Relaxed structures from a DFT study of Ni on Si's site at the Lomer edge dislocation in Si (Fd-3m)

They can include metastable forms and reference structures, such as a clean host or a free molecule. Learned potentials proposed many of the starting structures, and made any amorphous part.

The defect in the dipole's cell (NiSi559, charge -1, net moment 1 μB), relaxed in r2SCAN:
560
Lattice="19.118 -19.3038 -1.9265 19.1181 19.3038 1.9234 0 0 15.3992" pbc="T T T"
Si 19.198 -17.247 -0.001
Si 21.214 -15.864 -0.002
Si 17.389 -15.839 -0.002
Si 15.895 -11.673 -0.001
Si 19.628 -11.733 -0.002
Si 23.468 -11.728 -0.002
Si 12.129 -11.551 -0.001
Si 25.449 -10.364 -0.002
Si 10.191 -10.294 -0.001
Si 14.053 -10.284 -0.001
Si 17.784 -10.31 -0.001
Si 21.551 -10.338 -0.002
Si 8.274 -6.477 0
Si 12.121 -6.466 -0.001
Si 15.842 -6.283 -0.001
Si 19.542 -6.173 -0.002
Si 23.402 -6.154 -0.002
Si 27.36 -6.04 -0.002
Si 31.278 -6.035 -0.002
Si 10.194 -5.24 0
Si 6.491 -5.026 0
Si 13.903 -5.013 -0.001
Si 17.596 -4.782 -0.001
Si 21.404 -4.783 -0.002
Si 25.308 -4.744 -0.002
Si 33.341 -4.741 -0.002
Si 29.32 -4.571 -0.002
Si 9.009 -1.242 -0.001
Si 11.393 -1.24 0.001
Si 5.411 -0.767 0
Si 1.541 -0.71 0
Si 15.002 -0.737 -0.001
Si 22.678 -0.702 -0.001
Si 35.905 -0.666 -0.003
Si 26.682 -0.559 -0.002
Si 31.963 -0.543 -0.002
Si 19.008 -0.442 0
Si 20.189 1.943 1.794
Si 18.849 -18.592 1.924
Si 17.578 -14.481 1.923
Si 21.393 -14.492 1.923
Si 19.53 -13.102 1.923
Si 23.394 -13.131 1.923
Si 15.825 -12.987 1.924
Si 10.195 -9.012 1.923
Si 14.058 -8.996 1.923
Si 17.788 -8.971 1.922
Si 21.553 -8.945 1.923
Si 25.45 -8.929 1.923
Si 29.314 -8.927 1.924
Si 8.258 -7.754 1.924
Si 12.127 -7.743 1.923
Si 15.902 -7.604 1.92
Si 23.473 -7.56 1.921
Si 19.631 -7.547 1.921
Si 27.382 -7.483 1.924
Si 10.198 -3.993 1.925
Si 6.587 -3.724 1.925
Si 13.821 -3.707 1.921
Si 17.439 -3.381 1.893
Si 21.244 -3.401 1.919
Si 25.192 -3.36 1.933
Si 33.468 -3.342 1.923
Si 29.322 -3.111 1.926
Si 8.509 -2.478 1.923
Si 11.889 -2.477 1.925
Si 4.988 -2.102 1.925
Si 15.415 -2.078 1.917
Si 19.262 -1.95 1.878
Si 23.12 -2.029 1.897
Si 35.573 -2.021 1.922
Si 27.077 -1.903 1.923
Si 31.573 -1.895 1.923
Si 7.936 1.897 1.925
Si 12.44 1.9 1.925
Si 3.936 2.022 1.925
Si 16.427 2.047 1.924
Si 24.09 2.061 1.896
Si 34.52 2.103 1.922
Si 27.616 2.473 1.918
Si 31.001 2.482 1.923
Si 10.188 3.112 1.925
Si 6.041 3.344 1.924
Si 22.049 3.345 1.87
Si 14.326 3.352 1.929
Si 18.28 3.443 1.933
Si 25.678 3.697 1.917
Si 32.923 3.726 1.923
Si 29.305 3.99 1.921
Si 8.256 7.486 1.925
Si 12.127 7.485 1.925
Si 19.876 7.548 1.921
Si 16.031 7.57 1.925
Si 23.604 7.601 1.919
Si 27.378 7.741 1.922
Si 10.194 8.928 1.925
Si 14.055 8.936 1.925
Si 17.955 8.948 1.924
Si 21.72 8.972 1.922
Si 25.448 8.994 1.923
Si 23.682 12.988 1.923
Si 16.114 13.134 1.924
Si 19.978 13.103 1.924
Si 18.115 14.495 1.924
Si 21.93 14.483 1.924
Si 19.198 -17.247 3.849
Si 21.215 -15.864 3.848
Si 17.389 -15.838 3.848
Si 15.895 -11.672 3.848
Si 19.628 -11.733 3.848
Si 23.468 -11.728 3.848
Si 12.128 -11.551 3.847
Si 25.449 -10.364 3.848
Si 14.052 -10.284 3.847
Si 17.784 -10.309 3.847
Si 21.551 -10.338 3.847
Si 12.121 -6.466 3.847
Si 15.848 -6.275 3.835
Si 19.538 -6.175 3.843
Si 23.402 -6.157 3.847
Si 31.278 -6.035 3.849
Si 10.193 -5.242 3.849
Si 6.491 -5.028 3.849
Si 13.904 -5.013 3.845
Si 17.602 -4.767 3.823
Si 21.402 -4.788 3.838
Si 33.341 -4.741 3.848
Si 29.32 -4.573 3.849
Si 9.004 -1.245 3.849
Si 11.386 -1.244 3.85
Si 14.981 -0.755 3.847
Si 18.858 -0.696 3.849
Si 22.719 -0.675 3.818
Si 35.904 -0.666 3.847
Si 26.666 -0.547 3.843
Si 31.962 -0.542 3.847
Si 7.545 0.544 3.849
Si 12.841 0.548 3.848
Si 16.786 0.681 3.84
Si 20.657 0.736 3.805
Si 24.525 0.758 3.84
Si 34.097 0.769 3.847
Si 28.12 1.245 3.846
Si 30.502 1.247 3.847
Si 10.19 4.574 3.85
Si 6.167 4.743 3.849
Si 21.897 4.749 3.808
Si 25.6 5.007 3.839
Si 33.016 5.028 3.848
Si 29.309 5.238 3.845
Si 8.229 6.038 3.85
Si 19.973 6.175 3.843
Si 23.651 6.263 3.827
Si 27.381 6.463 3.845
Si 31.23 6.476 3.846
Si 17.956 10.341 3.848
Si 21.724 10.31 3.846
Si 25.453 10.282 3.846
Si 16.04 11.731 3.849
Si 19.88 11.735 3.849
Si 23.612 11.674 3.847
Si 22.119 15.84 3.849
Si 18.294 15.866 3.849
Si 20.311 17.249 3.849
Si 8.272 -6.481 3.851
Si 27.361 -6.042 3.854
Si 25.307 -4.748 3.853
Si 5.41 -0.767 3.85
Si 1.54 -0.71 3.85
Si 3.604 0.668 3.85
Si 14.208 4.747 3.853
Si 18.094 4.811 3.85
Si 12.15 6.04 3.852
Si 16.1 6.173 3.854
Si 14.057 10.37 3.85
Si 12.133 11.822 3.85
Si 18.849 -18.592 5.774
Si 17.579 -14.481 5.773
Si 21.393 -14.492 5.773
Si 19.53 -13.101 5.773
Si 23.394 -13.131 5.773
Si 15.826 -12.986 5.774
Si 10.194 -9.014 5.773
Si 14.059 -8.993 5.768
Si 17.786 -8.97 5.771
Si 21.551 -8.945 5.771
Si 25.449 -8.929 5.773
Si 29.314 -8.927 5.776
Si 8.252 -7.763 5.774
Si 12.126 -7.743 5.772
Si 15.904 -7.598 5.763
Si 23.471 -7.561 5.771
Si 19.629 -7.546 5.769
Si 27.381 -7.485 5.777
Si 10.193 -3.995 5.774
Si 6.583 -3.725 5.774
Si 13.809 -3.716 5.773
Si 17.395 -3.447 5.77
Si 21.219 -3.428 5.77
Si 25.163 -3.339 5.769
Si 33.464 -3.341 5.773
Si 29.313 -3.109 5.773
Si 8.505 -2.479 5.774
Si 11.882 -2.479 5.774
Si 4.986 -2.102 5.775
Si 15.403 -2.09 5.771
Si 19.203 -2.042 5.772
Si 23.055 -2.008 5.761
Si 35.571 -2.02 5.772
Si 27.058 -1.892 5.771
Si 31.569 -1.893 5.772
Si 7.937 1.896 5.774
Si 12.448 1.896 5.774
Si 3.937 2.022 5.775
Si 16.45 2.023 5.772
Si 20.304 2.044 5.763
Si 24.102 2.089 5.767
Si 34.521 2.103 5.772
Si 27.623 2.48 5.771
Si 31.001 2.48 5.772
Si 10.192 3.111 5.774
Si 6.042 3.344 5.774
Si 14.342 3.344 5.774
Si 18.291 3.438 5.771
Si 22.112 3.448 5.768
Si 25.696 3.716 5.771
Si 32.923 3.726 5.773
Si 29.312 3.995 5.773
Si 8.256 7.486 5.775
Si 12.128 7.486 5.776
Si 19.88 7.548 5.769
Si 16.031 7.572 5.777
Si 23.598 7.59 5.757
Si 27.377 7.739 5.77
Si 10.194 8.928 5.776
Si 14.055 8.938 5.777
Si 17.957 8.948 5.772
Si 21.723 8.971 5.77
Si 25.442 8.987 5.765
Si 29.308 9.009 5.771
Si 23.682 12.987 5.773
Si 16.114 13.134 5.775
Si 19.978 13.102 5.774
Si 18.116 14.494 5.774
Si 21.93 14.482 5.774
Si 19.198 -17.247 7.698
Si 21.215 -15.864 7.698
Si 17.389 -15.838 7.698
Si 15.895 -11.67 7.698
Si 19.627 -11.731 7.698
Si 23.467 -11.727 7.697
Si 12.133 -11.545 7.7
Si 25.448 -10.365 7.697
Si 10.192 -10.293 7.7
Si 14.057 -10.274 7.699
Si 17.783 -10.306 7.698
Si 21.55 -10.336 7.698
Si 8.269 -6.482 7.697
Si 12.116 -6.469 7.699
Si 15.831 -6.299 7.699
Si 19.533 -6.184 7.698
Si 23.398 -6.16 7.698
Si 27.351 -6.032 7.698
Si 31.275 -6.033 7.698
Si 10.189 -5.244 7.698
Si 6.49 -5.028 7.699
Si 13.899 -5.018 7.699
Si 17.582 -4.803 7.698
Si 21.397 -4.796 7.698
Si 25.289 -4.732 7.698
Si 33.339 -4.74 7.697
Si 29.314 -4.569 7.698
Si 9.003 -1.246 7.699
Si 11.385 -1.245 7.699
Si 5.41 -0.767 7.7
Si 14.979 -0.761 7.698
Si 1.54 -0.71 7.7
Si 18.851 -0.705 7.699
Si 22.721 -0.669 7.698
Si 35.904 -0.666 7.697
Si 26.664 -0.544 7.698
Si 31.962 -0.542 7.697
Si 7.545 0.544 7.699
Si 12.841 0.545 7.699
Si 3.603 0.668 7.7
Si 16.785 0.673 7.699
Si 20.658 0.713 7.698
Si 24.528 0.765 7.698
Si 34.097 0.769 7.697
Si 28.12 1.247 7.697
Si 30.503 1.247 7.698
Si 10.192 4.573 7.699
Si 6.168 4.743 7.699
Si 14.217 4.74 7.699
Si 18.11 4.803 7.699
Si 21.925 4.804 7.698
Si 25.606 5.016 7.698
Si 33.017 5.029 7.697
Si 29.315 5.242 7.698
Si 8.23 6.037 7.699
Si 12.156 6.035 7.699
Si 16.109 6.167 7.699
Si 19.976 6.187 7.699
Si 23.675 6.299 7.698
Si 27.389 6.468 7.698
Si 31.235 6.481 7.698
Si 17.958 10.338 7.699
Si 21.725 10.307 7.698
Si 25.445 10.268 7.698
Si 14.056 10.373 7.7
Si 16.041 11.73 7.699
Si 19.882 11.732 7.699
Si 23.613 11.671 7.698
Si 12.132 11.823 7.7
Si 22.118 15.84 7.699
Si 18.293 15.866 7.699
Si 20.31 17.249 7.698
Si 18.849 -18.592 9.623
Si 17.578 -14.481 9.623
Si 21.393 -14.492 9.623
Si 19.53 -13.101 9.623
Si 23.394 -13.131 9.622
Si 15.826 -12.985 9.623
Si 10.196 -9.011 9.626
Si 14.061 -8.992 9.629
Si 17.786 -8.971 9.626
Si 21.552 -8.945 9.624
Si 25.449 -8.929 9.622
Si 29.315 -8.928 9.619
Si 8.259 -7.754 9.625
Si 12.128 -7.742 9.626
Si 15.905 -7.598 9.635
Si 23.471 -7.561 9.624
Si 19.629 -7.546 9.627
Si 27.382 -7.485 9.618
Si 10.192 -3.996 9.623
Si 6.584 -3.725 9.624
Si 13.809 -3.717 9.624
Si 17.395 -3.447 9.626
Si 21.219 -3.428 9.626
Si 25.163 -3.339 9.626
Si 33.464 -3.341 9.622
Si 29.313 -3.109 9.623
Si 8.505 -2.479 9.624
Si 11.882 -2.481 9.624
Si 4.986 -2.102 9.624
Si 15.403 -2.09 9.626
Si 19.203 -2.042 9.625
Si 23.055 -2.008 9.636
Si 35.571 -2.021 9.622
Si 27.058 -1.892 9.624
Si 31.569 -1.893 9.622
Si 7.938 1.896 9.624
Si 12.448 1.896 9.624
Si 3.937 2.022 9.624
Si 16.45 2.023 9.626
Si 20.304 2.044 9.633
Si 24.102 2.089 9.63
Si 34.521 2.103 9.622
Si 27.623 2.48 9.624
Si 31.001 2.48 9.623
Si 10.193 3.111 9.624
Si 6.042 3.344 9.624
Si 14.342 3.344 9.625
Si 18.291 3.438 9.626
Si 22.112 3.448 9.629
Si 25.696 3.716 9.625
Si 32.923 3.726 9.622
Si 29.312 3.995 9.623
Si 8.255 7.486 9.624
Si 12.129 7.483 9.623
Si 19.88 7.548 9.629
Si 16.032 7.571 9.622
Si 23.599 7.591 9.639
Si 27.378 7.741 9.626
Si 10.196 8.925 9.623
Si 14.056 8.936 9.622
Si 17.957 8.947 9.626
Si 21.723 8.972 9.626
Si 25.444 8.988 9.631
Si 23.681 12.986 9.623
Si 16.113 13.134 9.624
Si 19.977 13.102 9.623
Si 18.114 14.494 9.623
Si 21.929 14.482 9.623
Si 19.197 -17.247 11.548
Si 21.214 -15.864 11.547
Si 17.389 -15.839 11.548
Si 15.895 -11.673 11.549
Si 19.628 -11.733 11.548
Si 23.468 -11.728 11.547
Si 12.129 -11.551 11.55
Si 25.448 -10.365 11.547
Si 10.191 -10.294 11.55
Si 17.784 -10.309 11.55
Si 21.551 -10.338 11.548
Si 23.402 -6.157 11.548
Si 27.361 -6.042 11.541
Si 31.279 -6.036 11.546
Si 6.492 -5.026 11.55
Si 25.307 -4.748 11.542
Si 33.341 -4.741 11.547
Si 29.32 -4.574 11.546
Si 9.004 -1.245 11.549
Si 11.386 -1.245 11.549
Si 5.411 -0.767 11.549
Si 1.54 -0.71 11.549
Si 18.858 -0.696 11.548
Si 35.904 -0.666 11.547
Si 31.962 -0.542 11.548
Si 7.545 0.544 11.549
Si 12.841 0.548 11.55
Si 3.604 0.668 11.549
Si 34.097 0.768 11.546
Si 28.12 1.245 11.549
Si 30.503 1.247 11.548
Si 10.19 4.574 11.549
Si 6.167 4.743 11.549
Si 14.209 4.746 11.546
Si 18.094 4.811 11.547
Si 33.016 5.03 11.546
Si 29.311 5.24 11.549
Si 8.229 6.037 11.549
Si 12.151 6.038 11.547
Si 16.101 6.172 11.545
Si 31.232 6.479 11.547
Si 17.956 10.341 11.55
Si 14.058 10.37 11.548
Si 16.04 11.731 11.549
Si 19.88 11.735 11.549
Si 23.612 11.674 11.549
Si 12.133 11.821 11.547
Si 22.118 15.84 11.548
Si 18.293 15.866 11.548
Si 20.31 17.249 11.548
Si 14.053 -10.284 11.55
Si 8.274 -6.477 11.55
Si 12.122 -6.466 11.551
Si 15.849 -6.275 11.563
Si 19.538 -6.175 11.553
Si 10.195 -5.24 11.55
Si 13.905 -5.012 11.553
Si 17.603 -4.767 11.574
Si 21.402 -4.788 11.558
Si 14.981 -0.755 11.55
Si 22.719 -0.675 11.579
Si 26.666 -0.547 11.552
Si 16.786 0.681 11.557
Si 20.657 0.736 11.591
Si 24.525 0.758 11.557
Si 21.898 4.75 11.589
Si 25.6 5.008 11.557
Si 19.973 6.175 11.554
Si 23.652 6.264 11.569
Si 27.382 6.464 11.551
Si 21.724 10.31 11.55
Si 25.454 10.283 11.55
Si 18.85 -18.592 13.473
Si 17.578 -14.482 13.473
Si 21.393 -14.493 13.473
Si 19.53 -13.102 13.473
Si 23.394 -13.131 13.472
Si 15.825 -12.987 13.473
Si 10.195 -9.012 13.474
Si 14.058 -8.996 13.474
Si 17.788 -8.971 13.475
Si 21.553 -8.945 13.473
Si 25.45 -8.929 13.472
Si 29.314 -8.927 13.471
Si 8.258 -7.755 13.475
Si 12.127 -7.743 13.474
Si 15.902 -7.604 13.477
Si 23.473 -7.56 13.474
Si 19.631 -7.547 13.475
Si 27.382 -7.484 13.471
Si 10.2 -3.991 13.475
Si 6.587 -3.723 13.475
Si 13.821 -3.707 13.477
Si 17.44 -3.381 13.504
Si 21.244 -3.401 13.477
Si 25.192 -3.36 13.461
Si 33.467 -3.342 13.472
Si 29.323 -3.112 13.469
Si 8.51 -2.478 13.475
Si 11.89 -2.475 13.475
Si 4.988 -2.101 13.475
Si 15.416 -2.078 13.481
Si 23.12 -2.029 13.499
Si 35.572 -2.021 13.472
Si 19.263 -1.95 13.52
Si 27.077 -1.903 13.472
Si 31.573 -1.895 13.472
Si 7.936 1.896 13.474
Si 12.44 1.899 13.474
Si 3.936 2.022 13.474
Si 16.427 2.047 13.474
Si 24.091 2.061 13.5
Si 34.52 2.103 13.471
Si 27.617 2.474 13.476
Si 31.001 2.482 13.472
Si 10.188 3.111 13.474
Si 6.041 3.344 13.474
Si 22.05 3.346 13.526
Si 14.327 3.352 13.47
Si 18.28 3.443 13.464
Si 25.679 3.698 13.478
Si 32.923 3.727 13.471
Si 29.306 3.991 13.473
Si 8.255 7.486 13.473
Si 12.128 7.485 13.473
Si 19.877 7.548 13.477
Si 16.031 7.57 13.473
Si 23.604 7.601 13.477
Si 27.378 7.741 13.474
Si 10.194 8.928 13.472
Si 14.055 8.936 13.473
Si 17.956 8.948 13.474
Si 21.72 8.972 13.474
Si 25.448 8.994 13.474
Si 23.682 12.989 13.473
Si 16.113 13.134 13.474
Si 19.977 13.103 13.474
Si 18.115 14.495 13.473
Si 21.929 14.483 13.473
Si 20.19 1.944 13.603
Si 7.546 0.544 15.399
Si 12.849 0.553 15.399
Si 3.604 0.668 15.399
Si 16.806 0.713 15.399
Ni 20.831 0.737 15.398
Si 24.524 0.691 15.398
Si 34.097 0.768 15.396
Si 28.128 1.235 15.396
Si 30.508 1.249 15.397
Si 10.189 4.574 15.399
Si 6.167 4.743 15.399
Si 14.208 4.746 15.399
Si 18.092 4.802 15.398
Si 21.912 4.778 15.398
Si 25.602 5.009 15.397
Si 33.016 5.027 15.397
Si 29.311 5.239 15.397
Si 8.229 6.038 15.399
Si 12.15 6.039 15.399
Si 16.103 6.17 15.399
Si 19.968 6.175 15.398
Si 23.663 6.28 15.398
Si 27.383 6.463 15.397
Si 31.232 6.476 15.397
Si 17.956 10.341 15.399
Si 21.723 10.311 15.398
Si 25.452 10.282 15.398
Si 14.057 10.37 15.398
Si 16.04 11.731 15.399
Si 19.88 11.735 15.398
Si 23.612 11.674 15.398
Si 12.133 11.822 15.398
Si 22.119 15.841 15.398
Si 18.294 15.866 15.398
Si 20.311 17.249 15.398
